Relaxed surfaces of NaN11Ti4Sc2Nb4 (P-3m1)

Miller indices refer to the conventional cell with roughly a = 3.0 Å, c = 29.0 Å. A slab's termination, or an adsorbate's site, needn't be the most stable one. Unless it was free, the lattice is the bulk crystal's, which may come from another functional.

A (0001) slab (22 N, 2 Na, 8 Nb, 4 Sc and 8 Ti atoms), relaxed in r2SCAN:
44
Lattice="3.0295 0 0 0 5.2473 0 0 0 43.9844" pbc="T T F"
Na 0 0.017 7.59
N 0 1.73 9.249
N 1.515 4.386 9.207
Ti 1.515 0.884 10.142
Ti 0 3.475 10.083
N 1.515 2.623 11.481
N 0 5.246 11.501
Sc 1.515 4.371 12.744
Sc 0 1.749 12.756
N 1.515 0.874 14.114
N 0 3.497 14.115
Nb 1.515 2.623 15.446
Nb 0 5.246 15.445
N 1.515 0.874 16.816
N 0 3.498 16.816
Ti 0 1.748 18.038
Ti 1.515 4.373 18.037
N 0 0 19.258
N 1.515 2.623 19.258
Nb 1.515 0.874 20.598
Nb 0 3.498 20.598
N 0 0 21.992
N 1.515 2.624 21.992
Nb 0 1.749 23.386
Nb 1.515 4.373 23.386
N 0 0 24.726
N 1.515 2.624 24.726
Ti 1.515 0.875 25.947
Ti 0 3.498 25.947
N 0 1.75 27.169
N 1.515 4.373 27.168
Nb 0 0 28.538
Nb 1.515 2.624 28.54
N 0 1.749 29.87
N 1.515 4.374 29.87
Sc 1.515 0.874 31.228
Sc 0 3.499 31.24
N 0 0 32.503
N 1.515 2.625 32.484
Ti 0 1.74 33.843
Ti 1.515 4.396 33.902
N 1.515 0.894 34.736
N 0 3.485 34.777
Na 1.515 2.607 36.394

A (0001) slab with O added as an adsorbate (44 N, 4 Na, 16 Nb, 1 O, 8 Sc and 16 Ti atoms, net moment 1.4 μB), relaxed in r2SCAN with the first 46 atoms held:
89
Lattice="3.0295 5.2473 0 -3.0295 5.2473 0 0 0 43.9844" pbc="T T F"
Na 0 0.017 6.34
Na 0 5.264 6.34
N 0 1.73 7.999
N -1.515 4.386 7.957
N 1.515 4.386 7.957
N 0 6.977 7.999
Ti 0 3.475 8.833
Ti 0 8.722 8.833
Ti -1.515 6.131 8.892
Ti 1.515 6.131 8.892
N -1.515 2.623 10.231
N 1.515 2.623 10.231
N 0 -0.001 10.251
N 0 5.246 10.251
Sc 0 1.749 11.506
Sc -1.515 4.371 11.494
Sc 1.515 4.371 11.494
Sc 0 6.997 11.506
N 0 3.497 12.865
N -1.515 6.122 12.864
N 1.515 6.122 12.864
N 0 8.745 12.865
Nb 0 -0.001 14.195
Nb -1.515 2.623 14.196
Nb 1.515 2.623 14.196
Nb 0 5.246 14.195
N 0 3.498 15.566
N -1.515 6.121 15.566
N 1.515 6.121 15.566
N 0 8.745 15.566
Ti 0 1.748 16.788
Ti -1.515 4.373 16.787
Ti 1.515 4.373 16.787
Ti 0 6.996 16.788
N 0 0 18.008
N -1.515 2.623 18.008
N 1.515 2.623 18.008
N 0 5.247 18.008
Nb 0 3.498 19.348
Nb -1.515 6.122 19.349
Nb 1.515 6.122 19.349
Nb 0 8.745 19.348
N 0 0 20.742
N -1.515 2.624 20.742
N 1.515 2.624 20.742
N 0 5.247 20.742
Nb 0.001 1.75 22.137
Nb -1.514 4.374 22.137
Nb 1.515 4.374 22.138
Nb 0 6.997 22.137
N 0 0.001 23.479
N -1.514 2.625 23.479
N 1.515 2.626 23.479
N 0.002 5.248 23.479
Ti 0 3.499 24.712
Ti -1.514 6.123 24.705
Ti 1.516 6.124 24.713
Ti 0.001 8.746 24.711
N 0.002 1.75 25.869
N -1.514 4.375 25.87
N 1.516 4.374 25.875
N 0 6.998 25.87
Nb 0 0.001 27.251
Nb -1.514 2.626 27.255
Nb 1.516 2.628 27.251
Nb 0.003 5.248 27.251
N -0.013 1.759 28.524
N -1.514 4.36 28.527
N 0.015 7.007 28.527
N 1.517 4.375 28.554
Sc -1.513 6.127 29.974
Sc 0.027 3.51 30.094
Sc 1.518 6.095 30.095
Sc -0.022 8.763 30.109
N -2.976 5.298 31.135
N -1.524 7.81 31.128
N -1.497 2.613 31.241
N -0.059 5.283 31.17
Ti -1.496 4.422 32.611
Ti -0.018 6.99 32.622
Ti -0.034 1.764 32.658
N 0.013 8.757 33.354
N -1.533 6.14 33.479
N -0.105 3.458 33.629
N 1.493 6.279 33.669
Ti 1.529 4.383 34.117
Na 1.032 8.258 35.3
Na 0.952 1.844 35.516
O 1.857 3.938 35.81

A (0001) slab with O added as an adsorbate (44 N, 4 Na, 16 Nb, 1 O, 8 Sc and 16 Ti atoms, net moment 1.4 μB), relaxed in r2SCAN with the first 46 atoms held:
89
Lattice="3.0295 5.2473 0 -3.0295 5.2473 0 0 0 43.9844" pbc="T T F"
Na 0 0.017 6.34
Na 0 5.264 6.34
N 0 1.73 7.999
N -1.515 4.386 7.957
N 1.515 4.386 7.957
N 0 6.977 7.999
Ti 0 3.475 8.833
Ti 0 8.722 8.833
Ti -1.515 6.131 8.892
Ti 1.515 6.131 8.892
N -1.515 2.623 10.231
N 1.515 2.623 10.231
N 0 -0.001 10.251
N 0 5.246 10.251
Sc 0 1.749 11.506
Sc -1.515 4.371 11.494
Sc 1.515 4.371 11.494
Sc 0 6.997 11.506
N 0 3.497 12.865
N -1.515 6.122 12.864
N 1.515 6.122 12.864
N 0 8.745 12.865
Nb 0 -0.001 14.195
Nb -1.515 2.623 14.196
Nb 1.515 2.623 14.196
Nb 0 5.246 14.195
N 0 3.498 15.566
N -1.515 6.121 15.566
N 1.515 6.121 15.566
N 0 8.745 15.566
Ti 0 1.748 16.788
Ti -1.515 4.373 16.787
Ti 1.515 4.373 16.787
Ti 0 6.996 16.788
N 0 0 18.008
N -1.515 2.623 18.008
N 1.515 2.623 18.008
N 0 5.247 18.008
Nb 0 3.498 19.348
Nb -1.515 6.122 19.349
Nb 1.515 6.122 19.349
Nb 0 8.745 19.348
N 0 0 20.742
N -1.515 2.624 20.742
N 1.515 2.624 20.742
N 0 5.247 20.742
Nb 0 1.75 22.137
Nb -1.515 4.373 22.137
Nb 1.515 4.373 22.138
Nb 0 6.997 22.137
N -0.001 0.001 23.479
N -1.515 2.625 23.479
N 1.515 2.626 23.479
N 0.001 5.248 23.479
Ti -0.001 3.499 24.712
Ti -1.515 6.124 24.705
Ti 1.515 6.124 24.713
Ti 0.001 8.747 24.712
N 0.001 1.751 25.87
N -1.515 4.376 25.87
N 1.515 4.375 25.875
N -0.001 6.998 25.87
Nb -1.515 2.626 27.255
Nb 1.515 2.628 27.25
Nb 0.002 5.249 27.251
Nb 3.028 5.249 27.251
N -0.014 1.759 28.526
N -1.515 4.36 28.526
N 0.014 7.007 28.526
N 1.515 4.375 28.554
Sc -1.515 6.128 29.975
Sc 0.025 3.513 30.099
Sc 1.515 6.095 30.1
Sc -0.025 8.761 30.099
N -1.515 7.813 31.132
N -2.971 5.288 31.151
N -0.058 5.288 31.151
N 1.515 7.865 31.24
Ti -0.005 1.763 32.644
Ti -1.515 4.424 32.604
Ti 0.005 7.01 32.644
N -0.06 3.483 33.507
N -1.515 6.137 33.474
N 0.06 8.731 33.507
N 1.515 6.284 33.653
Ti 1.515 4.399 34.135
Na -1.515 2.954 35.234
Na -1.515 7.045 35.564
O 1.515 4.024 35.863

A (0001) slab (44 N, 4 Na, 16 Nb, 8 Sc and 16 Ti atoms, net moment 0.4 μB), relaxed in r2SCAN with the first 46 atoms held:
88
Lattice="3.0295 5.2473 0 -3.0295 5.2473 0 0 0 43.9844" pbc="T T F"
Na 0 0.017 6.34
Na 0 5.264 6.34
N 0 1.73 7.999
N -1.515 4.386 7.957
N 1.515 4.386 7.957
N 0 6.977 7.999
Ti 0 3.475 8.833
Ti 0 8.722 8.833
Ti -1.515 6.131 8.892
Ti 1.515 6.131 8.892
N -1.515 2.623 10.231
N 1.515 2.623 10.231
N 0 -0.001 10.251
N 0 5.246 10.251
Sc 0 1.749 11.506
Sc -1.515 4.371 11.494
Sc 1.515 4.371 11.494
Sc 0 6.997 11.506
N 0 3.497 12.865
N -1.515 6.122 12.864
N 1.515 6.122 12.864
N 0 8.745 12.865
Nb 0 -0.001 14.195
Nb -1.515 2.623 14.196
Nb 1.515 2.623 14.196
Nb 0 5.246 14.195
N 0 3.498 15.566
N -1.515 6.121 15.566
N 1.515 6.121 15.566
N 0 8.745 15.566
Ti 0 1.748 16.788
Ti -1.515 4.373 16.787
Ti 1.515 4.373 16.787
Ti 0 6.996 16.788
N 0 0 18.008
N -1.515 2.623 18.008
N 1.515 2.623 18.008
N 0 5.247 18.008
Nb 0 3.498 19.348
Nb -1.515 6.122 19.349
Nb 1.515 6.122 19.349
Nb 0 8.745 19.348
N 0 0 20.742
N -1.515 2.624 20.742
N 1.515 2.624 20.742
N 0 5.247 20.742
Nb 0 1.748 22.136
Nb -1.515 4.372 22.136
Nb 1.514 4.372 22.136
Nb 0 6.996 22.136
N 1.514 2.622 23.476
N -0.001 5.246 23.476
N 3.029 5.246 23.476
N 1.514 7.87 23.476
Ti -0.001 3.496 24.694
Ti -1.516 6.12 24.694
Ti 1.514 6.12 24.694
Ti -0.001 8.744 24.694
N -0.001 1.747 25.915
N -1.516 4.37 25.915
N 1.514 4.37 25.915
N -0.001 6.994 25.915
Nb 1.514 2.621 27.286
Nb -0.001 5.244 27.285
Nb 3.028 5.244 27.285
Nb 1.514 7.868 27.286
N -0.001 1.746 28.617
N -1.516 4.37 28.616
N 1.513 4.37 28.616
N -0.001 6.993 28.617
Sc -0.002 3.495 29.986
Sc -1.516 6.118 29.975
Sc 1.513 6.117 29.975
Sc -0.001 8.742 29.986
N 1.513 2.62 31.23
N -0.002 5.243 31.249
N 1.513 7.867 31.23
N -0.001 10.491 31.249
Ti -0.002 1.734 32.589
Ti -1.517 4.39 32.648
Ti 1.513 4.39 32.648
Ti -0.002 6.981 32.589
N -0.002 3.48 33.523
N -1.516 6.136 33.482
N 1.513 6.136 33.481
N -0.002 8.727 33.522
Na -1.517 7.849 35.142
Na 1.513 7.849 35.141
